Relaxed structures: Fm-3m MgSe(100) on Fd-3m Si(100)

5 cells of MgSe(100) on 5 of Si(100), with [03-1] along [01-3]; the film is strained by −0.4% and −0.4% in the plane and +0.4% along its normal. The learned potential PET-MAD placed the film on the substrate, for up to three pairs of terminations. DFT then relaxed up to 6 Å on each side of the interface, with the rest of the substrate held and the rest of the film rigid, and the same atoms of each slab alone.

The interface (10 H, 35 Mg, 35 Se and 85 Si atoms), relaxed in r2SCAN+rVV10:
165
Lattice="3.8403 7.6806 0 -7.6806 3.8403 0 0 0 56" pbc="T T F"
H -1.918 1.659 6.997
H -5.758 5.5 6.997
H -1.918 5.5 6.997
H 1.923 5.5 6.997
H -1.918 9.34 6.997
H -5.766 3.691 8.147
H -1.926 3.691 8.147
H -5.766 7.531 8.147
H -1.926 7.531 8.147
H 1.915 7.531 8.147
Si -1.92 2.223 8.371
Si -5.761 6.063 8.371
Si -1.92 6.063 8.371
Si 1.92 6.063 8.371
Si -1.92 9.904 8.371
Si -0.001 1.895 9.662
Si -3.842 5.736 9.662
Si -0.001 5.736 9.662
Si -3.842 9.576 9.662
Si -0.001 9.576 9.662
Si -3.84 3.818 11.018
Si 0 3.818 11.018
Si -3.84 7.658 11.018
Si 0 7.658 11.018
Si -3.84 11.498 11.018
Si -5.761 3.842 12.374
Si -1.921 3.842 12.374
Si 1.92 3.842 12.374
Si -1.921 7.683 12.374
Si 1.92 7.683 12.374
Si -1.92 1.92 13.729
Si -5.76 5.76 13.729
Si -1.92 5.76 13.729
Si 1.92 5.76 13.729
Si -1.92 9.601 13.729
Si -3.84 1.92 15.087
Si 0 1.92 15.087
Si -3.84 5.76 15.087
Si 0 5.76 15.087
Si -3.84 9.601 15.087
Si 0 0 16.444
Si -3.84 3.84 16.444
Si 0 3.84 16.444
Si -3.84 7.681 16.444
Si 0 7.681 16.444
Si -5.76 3.84 17.802
Si -1.92 3.84 17.802
Si 1.92 3.84 17.802
Si -1.92 7.681 17.802
Si 1.92 7.681 17.802
Si -1.92 1.92 19.16
Si -5.76 5.76 19.16
Si -1.92 5.76 19.16
Si 1.92 5.76 19.16
Si -1.92 9.601 19.16
Si -3.84 1.92 20.518
Si 0 1.92 20.518
Si -3.84 5.76 20.518
Si 0 5.76 20.518
Si -3.84 9.601 20.518
Si 0 0 21.875
Si -3.84 3.84 21.875
Si 0 3.84 21.875
Si -3.84 7.681 21.875
Si 0 7.681 21.875
Si -5.76 3.84 23.233
Si -1.92 3.84 23.233
Si 1.92 3.84 23.233
Si -1.92 7.681 23.233
Si 1.92 7.681 23.233
Si -1.92 1.92 24.591
Si -5.76 5.76 24.591
Si -1.92 5.76 24.591
Si 1.92 5.76 24.591
Si -1.92 9.601 24.591
Si -0.005 1.819 25.924
Si -0.008 5.741 25.94
Si -3.83 5.855 25.945
Si -3.848 1.953 25.953
Si -3.831 9.588 25.993
Si 0.002 3.742 27.195
Si -3.843 3.95 27.251
Si 0.003 7.686 27.289
Si -3.799 7.711 27.439
Si -3.857 11.473 27.39
Si -1.9 3.815 28.547
Si 1.834 3.806 28.628
Si -5.723 3.892 28.697
Si 1.86 7.633 28.71
Si -1.822 7.71 28.852
Si -1.081 5.659 29.789
Si -0.928 9.733 29.842
Si -2.381 1.962 29.878
Si 1.306 5.666 29.929
Si -5.34 5.801 29.999
Se -1.629 5.254 32.149
Se 0.723 2.1 32.238
Se -4.894 2.801 32.214
Mg -1.952 2.435 32.387
Mg 1.226 4.868 32.427
Mg -4.24 5.691 32.366
Se -3.837 8.309 32.569
Mg -3.661 10.968 32.614
Mg -1.225 7.864 32.668
Se 1.416 7.534 32.755
Se -4.25 5.522 35.143
Mg 0.739 2.129 35.178
Se -1.977 2.59 35.163
Se 1.062 4.766 35.229
Mg -3.916 8.27 35.184
Mg -4.657 2.877 35.289
Mg -1.578 5.203 35.33
Mg 1.483 7.507 35.293
Se -1.227 7.878 35.316
Se -3.469 10.996 35.285
Se 0.708 2.126 37.981
Mg -1.98 2.51 37.981
Se -4.668 2.894 37.981
Mg 1.092 4.815 37.981
Se -1.596 5.199 37.981
Mg -4.284 5.583 37.981
Se 1.477 7.503 37.981
Mg -1.212 7.887 37.981
Se -3.9 8.271 37.981
Mg -3.516 10.959 37.981
Mg 0.708 2.126 40.718
Se -1.98 2.51 40.718
Mg -4.668 2.894 40.718
Se 1.092 4.815 40.718
Mg -1.596 5.199 40.718
Se -4.284 5.583 40.718
Mg 1.477 7.503 40.718
Se -1.212 7.887 40.718
Mg -3.9 8.271 40.718
Se -3.516 10.959 40.718
Se 0.708 2.126 43.455
Mg -1.98 2.51 43.455
Se -4.668 2.894 43.455
Mg 1.092 4.815 43.455
Se -1.596 5.199 43.455
Mg -4.284 5.583 43.455
Se 1.477 7.503 43.455
Mg -1.212 7.887 43.455
Se -3.9 8.271 43.455
Mg -3.516 10.959 43.455
Se -1.981 2.508 46.147
Se 1.091 4.812 46.147
Se -4.285 5.58 46.147
Se -1.213 7.884 46.147
Se -3.517 10.957 46.147
Mg 0.71 2.127 46.255
Mg -4.666 2.895 46.255
Mg -1.594 5.199 46.255
Mg 1.478 7.503 46.255
Mg -3.898 8.271 46.255
Mg -1.971 2.507 48.782
Mg 1.101 4.811 48.782
Mg -4.276 5.579 48.782
Mg -1.203 7.884 48.782
Mg -3.507 10.956 48.782
Se 0.717 2.12 48.997
Se -4.66 2.888 48.997
Se -1.587 5.192 48.997
Se 1.485 7.497 48.997
Se -3.891 8.265 48.997

The strained slab of Fm-3m MgSe(100) alone (35 Mg and 35 Se atoms), relaxed in r2SCAN+rVV10:
70
Lattice="3.8403 7.6806 0 -7.6806 3.8403 0 0 0 30.24" pbc="T T F"
Se 0.686 2.112 6.823
Se -4.691 2.88 6.823
Se -1.619 5.184 6.823
Se 1.453 7.488 6.823
Se -3.923 8.256 6.823
Mg -2.003 2.496 7.059
Mg 1.069 4.8 7.059
Mg -4.307 5.568 7.059
Mg -1.235 7.872 7.059
Mg -3.539 10.945 7.059
Mg 0.686 2.112 9.584
Mg -4.691 2.88 9.584
Mg -1.619 5.184 9.584
Mg 1.454 7.488 9.584
Mg -3.923 8.257 9.584
Se -2.003 2.496 9.679
Se 1.069 4.8 9.679
Se -4.307 5.568 9.679
Se -1.235 7.872 9.679
Se -3.539 10.945 9.679
Se 0.685 2.113 12.385
Mg -2.003 2.497 12.385
Se -4.691 2.881 12.385
Mg 1.069 4.802 12.385
Se -1.619 5.186 12.385
Mg -4.307 5.569 12.385
Se 1.453 7.49 12.385
Mg -1.235 7.874 12.385
Se -3.923 8.258 12.385
Mg -3.539 10.946 12.385
Mg 0.685 2.113 15.122
Se -2.003 2.497 15.122
Mg -4.691 2.881 15.122
Se 1.069 4.802 15.122
Mg -1.619 5.186 15.122
Se -4.307 5.569 15.122
Mg 1.453 7.49 15.122
Se -1.235 7.874 15.122
Mg -3.923 8.258 15.122
Se -3.539 10.946 15.122
Se 0.685 2.113 17.859
Mg -2.003 2.497 17.859
Se -4.691 2.881 17.859
Mg 1.069 4.802 17.859
Se -1.619 5.186 17.859
Mg -4.307 5.569 17.859
Se 1.453 7.49 17.859
Mg -1.235 7.874 17.859
Se -3.923 8.258 17.859
Mg -3.539 10.946 17.859
Se -2.004 2.495 20.551
Se 1.068 4.799 20.551
Se -4.308 5.567 20.551
Se -1.236 7.871 20.551
Se -3.54 10.943 20.551
Mg 0.687 2.114 20.66
Mg -4.689 2.882 20.66
Mg -1.617 5.186 20.66
Mg 1.455 7.49 20.66
Mg -3.921 8.258 20.66
Mg -1.994 2.494 23.186
Mg 1.078 4.798 23.186
Mg -4.299 5.566 23.186
Mg -1.226 7.87 23.186
Mg -3.531 10.943 23.186
Se 0.694 2.107 23.401
Se -4.683 2.875 23.401
Se -1.61 5.179 23.401
Se 1.462 7.484 23.401
Se -3.915 8.252 23.401
